Relaxed structures: Fm-3m Pd(110) on Im-3m W(110)

2 cells of Pd(110) on 3 of W(110), with [1-10] along [1-1-1]; the film is strained by −0.7% and −0.7% in the plane and +1.1% along its normal. The learned potential PET-MAD placed the film on the substrate, for up to three pairs of terminations. DFT then relaxed up to 6 Å on each side of the interface, with the rest of the substrate held and the rest of the film rigid, and the same atoms of each slab alone.

The interface (Pd18W18), relaxed in r2SCAN+rVV10:
36
Lattice="2.7356 0 0 0 7.7376 0 0 0 38.4" pbc="T T F"
W 0.913 1.292 7.112
W 0.001 3.872 7.112
W 1.825 6.451 7.112
W 0.001 0.001 9.263
W 1.825 2.58 9.263
W 0.913 5.16 9.263
W 0.912 1.29 11.491
W 0 3.869 11.491
W 1.824 6.448 11.491
W 2.732 0.003 13.719
W 1.823 2.579 13.726
W 0.908 5.155 13.72
W 1.804 6.441 15.937
W 0.905 1.296 15.962
W 2.735 3.871 15.971
W 2.627 7.698 18.128
W 1.882 2.61 18.19
W 0.895 5.191 18.2
Pd 1.033 0.984 20.162
Pd 0.644 3.726 20.326
Pd 2.216 6.206 20.422
Pd 2.228 2.202 22.172
Pd 0.826 7.539 22.573
Pd 0.854 4.578 22.902
Pd 2.198 6.352 24.518
Pd 2.165 2.528 24.62
Pd 0.812 0.58 25.911
Pd 0.812 4.449 25.911
Pd 2.181 2.515 27.271
Pd 2.181 6.384 27.271
Pd 0.818 0.582 28.658
Pd 0.818 4.45 28.658
Pd 2.187 2.515 30.078
Pd 2.187 6.384 30.078
Pd 0.82 0.58 31.367
Pd 0.82 4.449 31.367

The strained slab of Fm-3m Pd(110) alone (Pd18), relaxed in r2SCAN+rVV10:
18
Lattice="2.7356 0 0 0 7.7376 0 0 0 24" pbc="T T F"
Pd 0.79 0.405 6.536
Pd 0.79 4.274 6.536
Pd 2.156 2.339 7.814
Pd 2.156 6.208 7.814
Pd 0.786 0.405 9.235
Pd 0.786 4.274 9.235
Pd 2.153 2.339 10.619
Pd 2.153 6.208 10.619
Pd 0.785 0.405 12.005
Pd 0.785 4.273 12.005
Pd 2.154 2.34 13.366
Pd 2.154 6.209 13.366
Pd 0.791 0.406 14.752
Pd 0.791 4.275 14.752
Pd 2.159 2.34 16.172
Pd 2.159 6.209 16.172
Pd 0.793 0.405 17.461
Pd 0.793 4.273 17.461
